Relaxed surfaces of AlFe7 (C2/m)

Miller indices refer to the conventional cell with roughly a = 5.0 Å, b = 8.1 Å, c = 4.8 Å, beta = 100.0°. A slab's termination, or an adsorbate's site, needn't be the most stable one. Unless it was free, the lattice is the bulk crystal's, which may come from another functional.

A (201) slab (5 Al and 35 Fe atoms, net moment 91.6 μB), relaxed in r2SCAN:
40
Lattice="7.0307 0 0 2.3491 6.6267 0 0 0 22.3389" pbc="T T F"
Fe 1.194 0.843 7.043
Al 5.867 4.145 6.978
Fe 3.564 2.518 7.103
Fe 8.153 5.76 7.054
Fe 3.515 0.075 7.163
Fe 5.872 1.576 7.201
Fe 1.245 3.288 7.163
Fe 3.448 5.008 7.201
Al 0.005 0.004 9.13
Fe 2.304 1.628 9.103
Fe 7.036 2.527 9.118
Fe 4.691 3.314 9.108
Fe 7.064 4.991 9.134
Fe 4.732 5.787 9.118
Fe 4.642 0.841 9.165
Fe 2.344 4.094 9.165
Fe 5.907 1.639 11.144
Fe 5.819 4.111 11.141
Fe 3.519 5.02 11.144
Fe 1.201 0.848 11.198
Al 3.51 2.48 11.169
Fe 8.143 3.32 11.195
Fe 8.2 5.793 11.169
Fe 5.85 6.566 11.195
Fe 4.676 0.865 13.174
Fe 2.329 1.645 13.231
Fe 7.015 2.433 13.221
Fe 4.715 3.331 13.236
Fe 2.378 4.118 13.174
Al 7.014 4.955 13.209
Fe 4.637 5.799 13.221
Fe 9.335 6.595 13.205
Fe 8.179 3.383 15.137
Fe 5.921 6.578 15.137
Fe 5.775 1.671 15.176
Fe 3.456 2.441 15.235
Fe 3.505 4.884 15.176
Fe 5.826 4.116 15.296
Fe 8.247 5.826 15.285
Al 1.153 0.814 15.361

A (010) slab (3 Al and 21 Fe atoms, net moment 54.7 μB), relaxed in r2SCAN with the first 8 atoms held:
24
Lattice="4.7561 0 0 0.8646 4.9209 0 0 0 24.3217" pbc="T T F"
Fe 0 0 11.127
Fe 2.645 1.228 11.127
Al 0.432 2.46 11.127
Fe 2.976 3.693 11.127
Fe 1.318 0.649 13.115
Fe 4.303 4.272 13.115
Fe 3.87 1.812 13.195
Fe 1.75 3.109 13.195
Al 0 0 6.994
Fe 2.537 1.255 7.131
Fe 3.084 3.666 7.131
Fe 0.432 2.46 7.158
Fe 1.311 0.651 9.135
Fe 3.867 1.799 9.059
Fe 1.753 3.122 9.059
Fe 4.31 4.269 9.135
Al 0 0 15.172
Fe 2.541 1.23 15.198
Fe 0.432 2.46 15.203
Fe 3.08 3.691 15.198
Fe 3.87 1.794 17.146
Fe 1.751 3.127 17.146
Fe 1.341 0.671 17.261
Fe 4.28 4.25 17.261

A (011) slab (6 Al and 42 Fe atoms, net moment 109.3 μB), relaxed in r2SCAN:
48
Lattice="4.9963 0 0 -0.8231 9.3687 0 0 0 24.3695" pbc="T T F"
Al 2.508 3.502 7.023
Fe 0.934 1.225 7.064
Fe 4.13 5.812 7.14
Fe 3.275 8.13 7.088
Fe 3.454 1.122 7.195
Fe 0.004 3.509 7.202
Fe 1.605 5.892 7.183
Fe 0.788 8.226 7.188
Al 0.006 0 9.146
Fe 2.501 0 9.127
Fe 4.14 2.378 9.139
Fe 0.845 4.651 9.112
Fe 0.033 6.985 9.141
Fe 2.541 7.063 9.115
Fe 1.644 2.314 9.159
Fe 3.324 4.708 9.172
Fe 3.344 1.142 11.131
Fe 0.045 3.539 11.145
Fe 0.835 1.199 11.213
Fe 2.543 3.477 11.177
Al 1.676 5.859 11.167
Fe 4.172 5.855 11.175
Fe 0.805 8.238 11.167
Fe 3.307 8.172 11.203
Fe 2.541 0.026 13.166
Fe 1.676 2.343 13.194
Al 4.172 2.338 13.203
Fe 0.807 4.659 13.225
Fe 3.305 4.721 13.193
Fe 0.017 6.998 13.157
Fe 2.505 7.055 13.238
Fe -0.776 9.328 13.203
Fe 0.819 1.213 15.229
Fe 2.524 3.49 15.197
Fe 1.708 5.82 15.23
Fe 4.204 5.884 15.21
Al 0.846 8.198 15.223
Fe 3.348 8.198 15.243
Fe 3.307 1.135 15.254
Fe 0.007 3.546 15.257
Fe 4.244 2.306 17.187
Fe 1.718 2.386 17.23
Fe 0.848 4.689 17.168
Fe 2.394 7.076 17.174
Fe -0.76 9.341 17.181
Fe 2.573 0.068 17.281
Al 3.34 4.696 17.346
Fe -0.082 6.972 17.305

A (001) slab (3 Al and 21 Fe atoms, net moment 54.7 μB), relaxed in r2SCAN with the first 8 atoms held:
24
Lattice="4.7643 0 0 -2.1445 4.2543 0 0 0 27.0072" pbc="T T F"
Fe 2.549 0.346 11.754
Fe -0.838 2.432 11.754
Fe 1.753 2.846 12.86
Fe 0.436 0.707 12.961
Fe 3.026 1.122 14.067
Fe -0.36 3.207 14.067
Fe 0.878 1.426 15.253
Al 2.188 3.554 15.253
Fe 3.125 1.229 7.126
Fe -0.309 3.343 7.126
Fe 2.163 3.512 8.135
Fe 0.854 1.387 8.207
Fe 3.466 1.84 9.389
Fe 0.083 3.924 9.389
Fe 1.309 2.126 10.556
Al 2.619 4.253 10.571
Fe 3.493 1.733 16.439
Fe -0.024 3.899 16.439
Fe 1.309 2.125 17.522
Fe 0.001 0.002 17.642
Fe 2.64 0.492 18.817
Fe -0.749 2.579 18.817
Fe 0.394 0.639 19.838
Al 1.704 2.768 19.875

A (110) slab (3 Al and 21 Fe atoms, net moment 55.2 μB), relaxed in r2SCAN with the first 10 atoms held:
24
Lattice="4.7561 0 0 0.4323 4.7446 0 0 0 26.2266" pbc="T T F"
Fe 2.543 0.639 10.742
Fe 3.87 2.64 11.278
Al 0 0 11.795
Fe 1.318 2.105 12.313
Fe 2.645 4.106 12.849
Fe 3.438 1.432 13.422
Fe 4.756 3.469 13.899
Fe 0.886 0.761 14.375
Fe 2.111 2.832 14.949
Fe 3.006 0.088 15.485
Fe 4.252 0.305 7.205
Al 0.825 2.548 7.537
Fe 2.196 4.657 8.108
Fe 3.1 1.956 8.573
Fe 4.319 3.981 9.24
Fe 0.42 1.287 9.677
Fe 1.77 3.306 10.175
Al 4.317 2.189 16.015
Fe 0.876 4.308 16.549
Fe 1.795 1.567 17.045
Fe 3.002 3.617 17.681
Fe 3.903 0.922 18.193
Fe 0.548 3.021 18.559
Fe 1.387 0.497 19.086

A (241) slab (8 Al and 56 Fe atoms, net moment 149 μB), relaxed in r2SCAN:
64
Lattice="6.4192 0 0 -1.3159 10.2883 0 0 0 24.2902" pbc="T T F"
Al 5.111 3.892 7.116
Fe -0.184 6.369 7.098
Fe 4.005 7.761 7.135
Fe 1.195 9.176 7.101
Fe 3.834 1.342 7.187
Fe 1.233 2.65 7.194
Fe 2.627 4.991 7.155
Fe 5.09 10.258 7.209
Fe 1.934 0.681 8.513
Fe 5.759 1.931 8.525
Fe 0.665 4.569 8.535
Al 1.89 7.101 8.499
Fe -0.579 8.299 8.523
Fe 3.135 9.596 8.487
Fe 3.178 3.193 8.599
Fe 4.417 5.84 8.555
Fe 3.876 1.228 9.984
Fe 1.224 2.548 9.983
Fe 5.153 3.88 9.973
Fe 2.538 5.151 9.993
Fe -0.028 6.404 10.043
Fe 3.862 7.75 10.003
Fe 1.251 9.049 10.016
Al 5.092 10.279 9.99
Fe 1.96 0.671 11.435
Fe 5.74 1.967 11.438
Al 3.192 3.207 11.428
Fe 0.658 4.443 11.414
Fe 4.451 5.749 11.406
Fe 1.94 7.093 11.38
Fe -0.658 8.352 11.422
Fe 3.161 9.615 11.474
Fe 0.031 0.009 12.816
Fe 3.85 1.271 12.868
Fe 1.252 2.531 12.91
Fe 5.159 3.875 12.884
Fe 2.534 5.181 12.876
Al 0 6.416 12.862
Fe 3.87 7.657 12.852
Fe 1.232 8.953 12.855
Fe 3.22 3.22 14.247
Fe 1.941 0.575 14.275
Fe 5.749 1.873 14.288
Fe 0.654 4.473 14.297
Fe 4.458 5.744 14.317
Fe 1.967 7.076 14.307
Fe -0.684 8.395 14.306
Al 3.203 9.633 14.3
Fe 5.194 3.784 15.735
Fe 0.014 6.43 15.691
Fe 0.057 0.028 15.803
Fe 3.77 1.325 15.767
Al 1.302 2.523 15.791
Fe 2.527 5.055 15.755
Fe 3.851 7.693 15.765
Fe 1.258 8.943 15.777
Fe 0.564 4.633 17.135
Fe 1.958 6.974 17.096
Fe -0.643 8.282 17.103
Fe 3.205 9.654 17.081
Fe 1.996 0.448 17.189
Fe 5.605 1.863 17.155
Fe 3.375 3.255 17.192
Al 4.5 5.732 17.174

A (11-1) slab (6 Al and 42 Fe atoms, net moment 111.1 μB), relaxed in r2SCAN:
48
Lattice="4.7643 0 0 -0.3878 11.7593 0 0 0 24.3083" pbc="T T F"
Fe 2.831 10.475 7.169
Fe 2.889 3.486 7.634
Fe 0.402 9.445 7.607
Fe 2.559 8.265 7.931
Fe 0.424 2.487 7.989
Fe 2.555 1.194 8.336
Fe -0.044 7.126 8.331
Al 0.03 0.023 8.681
Al 2.157 5.852 8.658
Fe 4.407 4.736 9.163
Fe 1.805 10.625 9.253
Fe 1.763 3.569 9.683
Fe 3.937 9.458 9.651
Fe 3.94 2.421 9.993
Fe 1.333 8.294 10
Fe 3.486 7.163 10.428
Fe 1.314 1.28 10.456
Fe 3.47 0.165 10.93
Fe 0.88 6.024 10.909
Fe 3.062 4.913 11.277
Fe 0.463 10.785 11.295
Fe 0.404 3.731 11.74
Fe 2.585 9.607 11.724
Al 2.632 2.58 12.156
Al 0.031 8.443 12.153
Fe 0.079 1.415 12.584
Fe 2.259 7.291 12.568
Fe 2.2 0.237 13.013
Fe 4.365 6.109 13.031
Fe 1.784 4.998 13.4
Fe 3.958 10.857 13.378
Fe 3.941 3.859 13.88
Fe 1.35 9.742 13.852
Fe 1.33 2.728 14.308
Fe 3.488 8.602 14.315
Fe 0.9 7.453 14.625
Fe 3.491 1.564 14.657
Fe 0.858 0.397 15.055
Fe 3.021 6.286 15.145
Al 2.634 10.999 15.627
Al 0.507 5.17 15.65
Fe 2.708 3.896 15.978
Fe 0.108 9.829 15.972
Fe 2.24 8.535 16.319
Fe 0.104 2.757 16.378
Fe 2.262 1.577 16.702
Fe -0.226 7.536 16.675
Fe 4.596 0.547 17.139

A (131) slab (10 Al and 70 Fe atoms, net moment 187.6 μB), relaxed in r2SCAN:
80
Lattice="7.4704 0 0 -3.2649 12.4164 0 0 0 24.3761" pbc="T T F"
Fe 4.389 9.881 7.143
Fe -1.024 6.388 7.448
Fe 0.604 0.146 7.458
Fe 1.212 2.973 7.65
Fe -0.473 9.193 7.664
Fe 1.721 5.782 7.912
Fe 0.099 12.011 7.916
Al 2.296 8.582 8.04
Al 3.92 2.382 8.101
Fe 4.404 5.093 8.316
Fe 2.757 11.31 8.294
Fe 6.594 1.864 8.503
Fe 4.957 8.001 8.528
Fe -0.245 4.552 8.812
Fe -1.829 10.797 8.859
Fe 1.953 1.205 9.1
Fe 0.33 7.409 9.084
Fe 2.476 4.005 9.4
Fe 0.845 10.208 9.408
Fe 4.758 0.572 9.621
Fe 3.113 6.754 9.631
Fe 5.287 3.441 9.902
Fe 3.669 9.639 9.896
Al 7.461 0.025 10.132
Al -1.629 6.224 10.137
Fe 0.506 2.761 10.365
Fe -1.106 8.961 10.387
Fe 1.09 5.647 10.632
Fe -0.518 11.866 10.65
Fe 3.368 2.193 10.901
Fe 1.741 8.406 10.882
Fe 3.893 5.023 11.167
Fe 2.269 11.232 11.154
Fe 6.042 1.638 11.457
Fe 4.409 7.846 11.452
Fe -0.782 4.404 11.692
Fe -2.408 10.614 11.686
Fe 1.409 1.077 11.945
Fe -0.211 7.282 11.956
Al 1.935 3.836 12.182
Al 0.324 10.046 12.194
Fe 4.115 0.388 12.431
Fe 2.47 6.599 12.42
Fe 4.668 3.267 12.69
Fe 3.041 9.478 12.685
Fe 5.321 6.036 12.924
Fe 3.688 12.243 12.919
Fe -0.01 2.65 13.222
Fe -1.634 8.858 13.209
Fe 0.519 5.476 13.494
Fe -1.108 11.688 13.475
Fe 2.777 2.016 13.727
Fe 1.17 8.235 13.744
Fe 3.365 4.92 13.989
Fe 1.753 11.12 14.011
Al 5.534 1.441 14.244
Al 3.889 7.657 14.24
Fe 6.061 4.243 14.48
Fe 4.443 10.441 14.474
Fe -0.853 7.127 14.745
Fe 0.766 0.893 14.755
Fe 1.415 3.674 14.969
Fe -0.217 9.877 14.976
Fe 3.572 0.261 15.276
Fe 1.93 6.473 15.292
Fe 4.088 3.084 15.517
Fe 2.504 9.33 15.564
Fe 4.773 5.881 15.848
Fe 3.136 12.018 15.873
Fe -0.498 2.571 16.082
Fe -2.144 8.788 16.06
Al -0.037 5.3 16.336
Al -1.661 11.5 16.275
Fe 2.16 1.871 16.46
Fe 0.539 8.1 16.465
Fe 2.733 4.689 16.712
Fe 1.047 10.909 16.726
Fe 4.921 1.319 16.918
Fe 3.284 7.493 16.928
Fe 5.341 4 17.233

A (130) slab (10 Al and 70 Fe atoms, net moment 183.6 μB), relaxed in r2SCAN:
80
Lattice="4.7561 0 0 -2.1622 16.8454 0 0 0 25.9907" pbc="T T F"
Fe 2.439 15.113 7.166
Fe 1.596 1.778 7.482
Fe 2.92 10.16 7.493
Fe 3.243 5.499 7.744
Fe -0.168 13.934 7.707
Fe 3.844 0.674 8.034
Fe 0.427 9.098 8.033
Al 2.135 12.753 8.146
Al 0.845 4.359 8.2
Fe 2.67 7.949 8.503
Fe -0.803 16.433 8.485
Fe 3.079 3.252 8.79
Fe -0.389 11.66 8.814
Fe 0.028 6.806 9.064
Fe 1.262 15.28 9.153
Fe 1.728 10.596 9.446
Fe 0.429 2.181 9.462
Fe 2.183 5.863 9.777
Fe -1.298 14.301 9.761
Fe 2.551 1.094 10.038
Fe -0.901 9.494 10.009
Fe -0.438 4.737 10.36
Fe 0.845 13.15 10.364
Al 4.754 0.005 10.644
Al 1.303 8.408 10.621
Fe 1.758 3.678 10.88
Fe 3.052 12.112 10.866
Fe 3.527 7.336 11.203
Fe 0.038 15.77 11.239
Fe 3.866 2.552 11.507
Fe 0.408 10.972 11.496
Fe 0.865 6.259 11.816
Fe 2.149 14.691 11.822
Fe 1.312 1.572 12.134
Fe 2.619 9.991 12.117
Fe 2.982 5.191 12.396
Fe -0.484 13.614 12.399
Fe -0.013 8.85 12.739
Fe 3.426 0.433 12.765
Al 0.432 4.11 12.995
Al 1.729 12.533 12.995
Fe 2.194 7.788 13.226
Fe -1.285 16.215 13.252
Fe 2.638 3.03 13.595
Fe -0.814 11.452 13.592
Fe -0.447 6.649 13.856
Fe 0.839 15.075 13.874
Fe -0.001 1.961 14.175
Fe 1.31 10.374 14.168
Fe 1.755 5.669 14.484
Fe -1.706 14.093 14.494
Fe 2.094 0.884 14.788
Fe 3.421 9.295 14.752
Fe 3.863 4.542 15.111
Fe 0.406 12.954 15.125
Al 0.866 8.215 15.347
Al 2.155 16.658 15.37
Fe 1.303 3.483 15.631
Fe 2.614 11.916 15.627
Fe 3.069 7.126 15.952
Fe -0.397 15.572 15.982
Fe 3.438 2.358 16.214
Fe 0 10.765 16.23
Fe 0.436 6.039 16.529
Fe 1.73 14.47 16.545
Fe 2.196 9.786 16.837
Fe 0.837 1.415 16.927
Fe 2.542 4.968 17.201
Fe -0.909 13.406 17.177
Fe 2.951 0.272 17.487
Fe -0.495 8.633 17.505
Al 0.02 3.862 17.79
Al 1.323 12.313 17.845
Fe 1.776 7.546 17.956
Fe -1.725 15.968 17.958
Fe 2.378 2.721 18.247
Fe -1.129 11.132 18.284
Fe -0.732 6.442 18.509
Fe 0.538 14.906 18.498
Fe 1.02 9.953 18.825

A (20-3) slab (8 Al and 56 Fe atoms, net moment 149.7 μB), relaxed in r2SCAN:
64
Lattice="8.1136 0 0 -4.0568 8.1517 0 0 0 24.2794" pbc="T T F"
Fe 1.874 2.016 7.101
Fe 6.24 2.016 7.101
Fe 4.057 4.247 7.112
Al 4.057 8.133 7.104
Fe 0 4.104 7.174
Fe -2.073 6.156 7.209
Fe 2.073 6.156 7.209
Fe 0 8.002 7.154
Fe 2.079 0.066 8.547
Fe 6.035 0.066 8.547
Al 4.057 2.034 8.501
Fe 0 2.061 8.522
Fe 2.083 4.037 8.486
Fe 6.031 4.037 8.486
Fe 0 6.116 8.511
Fe 4.057 6.134 8.595
Fe 0 0.053 9.975
Fe 2.001 2.077 10.016
Fe 6.113 2.077 10.016
Al 0 4.077 9.996
Fe 4.057 4.085 9.991
Fe -1.994 6.108 9.959
Fe 1.994 6.108 9.959
Fe 0 8.147 10.029
Fe 4.057 2.079 11.371
Fe 0 6.135 11.408
Al 4.057 6.132 11.432
Fe -2.072 8.148 11.389
Fe 2.072 8.148 11.389
Fe 0 2.035 11.461
Fe 2.07 4.123 11.456
Fe 6.043 4.123 11.456
Al 4.057 0.028 12.847
Fe 2.07 2.037 12.823
Fe 6.043 2.037 12.823
Fe 0 4.125 12.818
Fe 0 0.025 12.872
Fe 4.057 4.081 12.909
Fe -1.985 6.163 12.89
Fe 1.985 6.163 12.89
Fe 1.994 0.051 14.32
Fe 6.119 0.051 14.32
Al 0 2.082 14.283
Fe 4.057 2.075 14.289
Fe -2.001 4.083 14.263
Fe 2.001 4.083 14.263
Fe 0 6.107 14.304
Fe 4.057 6.164 14.251
Fe 4.057 0.026 15.685
Fe -2.079 6.094 15.732
Fe 2.079 6.094 15.732
Fe 0 0.044 15.768
Fe 2.083 2.122 15.794
Fe 6.031 2.122 15.794
Fe 0 4.098 15.757
Al 4.057 4.125 15.778
Fe 2.073 0.004 17.07
Fe 6.041 0.004 17.07
Fe 0 2.055 17.106
Fe 4.057 6.309 17.125
Fe 4.057 1.913 17.167
Fe -1.874 4.144 17.178
Fe 1.874 4.144 17.178
Al 0 6.178 17.176

A (021) slab (4 Al and 28 Fe atoms, net moment 73.7 μB), relaxed in r2SCAN with the first 12 atoms held:
32
Lattice="4.9963 0 0 1.6751 6.1968 0 0 0 25.6933" pbc="T T F"
Fe 3.306 5.791 10.916
Fe 5.804 5.739 10.976
Fe 1.675 3.541 11.703
Al 4.173 3.541 11.703
Fe 2.542 1.343 12.43
Fe 5.04 1.291 12.49
Fe 2.519 5.273 13.203
Fe 5.004 5.35 13.269
Fe 3.306 3.084 14.043
Fe 5.804 3.136 13.983
Al 1.675 0.885 14.77
Fe 4.173 0.885 14.77
Fe 3.197 4.433 7.205
Fe 5.654 4.354 7.186
Fe 1.616 2.197 7.902
Fe 4.092 2.282 7.877
Al 0.044 0.024 8.594
Fe 4.206 6.189 8.631
Fe 2.518 3.956 9.421
Fe 5.02 4.001 9.392
Fe 3.344 1.73 10.128
Fe 0.836 1.807 10.191
Fe 1.717 4.887 15.511
Fe 4.217 4.832 15.566
Fe 5.042 2.61 16.275
Fe 2.524 2.685 16.32
Fe 0.745 0.396 17.144
Fe 3.245 0.463 17.091
Fe 3.393 4.383 17.785
Al 5.889 4.46 17.924
Fe 1.87 2.146 18.506
Fe 4.331 2.231 18.49

A (111) slab (4 Al and 28 Fe atoms, net moment 74.3 μB), relaxed in r2SCAN with the first 12 atoms held:
32
Lattice="4.7643 0 0 1.7129 6.8189 0 0 0 25.4289" pbc="T T F"
Fe 3.929 6.256 10.716
Fe 2.58 4.221 11.118
Fe 1.306 2.139 11.425
Al 0 0 11.816
Fe 5.171 4.68 12.206
Fe 3.897 2.598 12.514
Fe 2.549 0.563 12.915
Fe 3.023 5.273 13.277
Fe 1.784 3.164 13.639
Fe 0.436 1.13 14.04
Fe 5.639 5.867 14.348
Al 4.333 3.727 14.738
Fe 0.552 0.088 7.193
Fe 5.612 4.887 7.443
Fe 4.486 2.536 7.849
Fe 3.037 0.516 8.165
Fe 3.445 5.212 8.515
Al 2.135 3.072 8.81
Fe 0.852 0.968 9.322
Fe 6.046 5.694 9.596
Fe 4.7 3.644 9.969
Fe 3.44 1.546 10.34
Fe 3.044 1.585 15.146
Fe 3.454 6.327 15.444
Fe 2.104 4.292 15.817
Fe 0.884 2.185 16.184
Fe 4.441 0.129 16.648
Fe 4.803 4.892 16.997
Fe 3.471 2.776 17.292
Al 2.154 0.595 17.682
Fe 2.55 5.164 17.98
Fe 1.174 3.136 18.269

A (11-2) slab (5 Al and 35 Fe atoms, net moment 92.5 μB), relaxed in r2SCAN with the first 15 atoms held:
40
Lattice="4.7643 0 0 0.0437 9.1052 0 0 0 24.7455" pbc="T T F"
Fe 2.691 6.389 10.598
Fe 1.741 0.015 10.854
Fe 0.836 2.746 11.109
Fe 0.04 5.459 11.447
Fe 3.933 8.249 11.714
Al 3.051 1.839 11.948
Fe 2.213 4.534 12.182
Fe 1.342 7.325 12.449
Fe 0.503 0.932 12.787
Fe 4.361 3.663 13.043
Fe 3.455 6.394 13.298
Fe 2.616 0.002 13.636
Fe 1.745 2.792 13.903
Al 0.907 5.487 14.137
Fe 0.069 8.182 14.371
Fe 4.298 7.371 7.145
Fe 3.393 0.943 7.433
Al 2.568 3.621 7.603
Fe 1.799 6.309 7.796
Fe 0.863 0.074 8.067
Fe 0.094 2.8 8.361
Fe 3.959 5.458 8.601
Fe 3.004 8.191 8.913
Fe 2.181 1.828 9.267
Fe 1.327 4.625 9.517
Al 0.466 7.29 9.763
Fe 4.366 0.89 9.991
Fe 3.512 3.678 10.267
Fe 3.919 1.855 14.644
Fe 3.118 4.591 14.988
Fe 2.215 7.323 15.231
Fe 1.279 0.912 15.508
Fe 0.495 3.655 15.797
Fe 4.337 6.49 16.14
Al 3.491 0.032 16.422
Fe 2.677 2.706 16.598
Fe 1.778 5.49 16.815
Fe 1.077 8.212 17.094
Fe 0.165 1.931 17.33
Fe 4.034 4.546 17.566

A (20-1) slab (5 Al and 35 Fe atoms, net moment 92.2 μB), relaxed in r2SCAN with the first 16 atoms held:
40
Lattice="6.4192 0 0 -1.2917 6.2879 0 0 0 24.7883" pbc="T T F"
Fe 2.548 0.488 10.582
Fe 5.162 3.694 10.582
Fe 0.668 2.124 10.662
Fe 3.181 5.206 10.662
Fe 5.178 1.012 11.775
Al 3.216 2.612 11.798
Fe 1.253 4.213 11.821
Fe -0.64 5.756 11.798
Fe 3.25 0.018 12.934
Fe 5.763 3.101 12.934
Fe 1.27 1.531 13.014
Fe 3.884 4.736 13.014
Fe 1.975 3.624 14.127
Fe 5.76 0.537 14.174
Fe 3.868 2.081 14.15
Al 0.012 5.225 14.15
Fe 5.849 0.465 7.039
Al 1.982 3.618 7.133
Fe 3.961 2.004 7.175
Fe 0.02 5.218 7.231
Fe 1.932 1.128 8.212
Fe -0.079 2.603 8.237
Fe 4.411 4.168 8.212
Fe 2.561 5.842 8.237
Fe 0.678 4.682 9.408
Al -1.282 6.28 9.436
Fe 4.466 1.593 9.481
Fe 2.575 3.135 9.466
Fe 1.961 1.071 15.347
Fe 0.03 2.64 15.294
Fe 4.473 4.152 15.347
Fe 2.548 5.727 15.294
Fe 2.58 3.131 16.55
Fe -1.223 6.232 16.479
Al 4.548 1.526 16.573
Fe 0.695 4.668 16.567
Fe 2.386 0.568 17.618
Fe 0.529 2.15 17.555
Fe 5.051 3.837 17.618
Fe 3.128 5.337 17.555

A (100) slab (5 Al and 35 Fe atoms, net moment 91.7 μB), relaxed in r2SCAN:
40
Lattice="4.7561 0 0 0 8.1136 0 0 0 26.4382" pbc="T T F"
Fe 2.995 0 7.274
Fe 1.83 2.162 7.833
Fe 1.83 5.951 7.833
Fe 0.545 0 8.233
Al 0.165 4.057 8.194
Fe 3.937 1.922 8.947
Fe 3.937 6.192 8.947
Fe 2.618 4.057 9.399
Fe 2.552 0 9.569
Fe 1.316 2.069 10.141
Fe 1.316 6.045 10.141
Fe 4.739 4.057 10.733
Al 0.012 0 10.757
Fe 3.445 2.072 11.406
Fe 3.445 6.042 11.406
Fe 2.21 0 12.011
Fe 2.108 4.057 11.979
Fe 0.884 1.993 12.582
Fe 0.884 6.121 12.582
Fe 4.324 0 13.219
Al 4.324 4.057 13.219
Fe 3.008 1.993 13.856
Fe 3.008 6.121 13.856
Fe 1.682 0 14.428
Fe 1.783 4.057 14.459
Fe 0.446 2.072 15.033
Fe 0.446 6.042 15.033
Al 3.879 0 15.681
Fe 3.909 4.057 15.705
Fe 2.575 2.069 16.297
Fe 2.575 6.045 16.297
Fe 1.34 0 16.87
Fe 1.274 4.057 17.039
Fe 4.711 1.922 17.491
Fe 4.711 6.192 17.491
Fe 3.346 0 18.205
Al 3.726 4.057 18.244
Fe 2.061 2.162 18.605
Fe 2.061 5.951 18.605
Fe 0.896 0 19.164
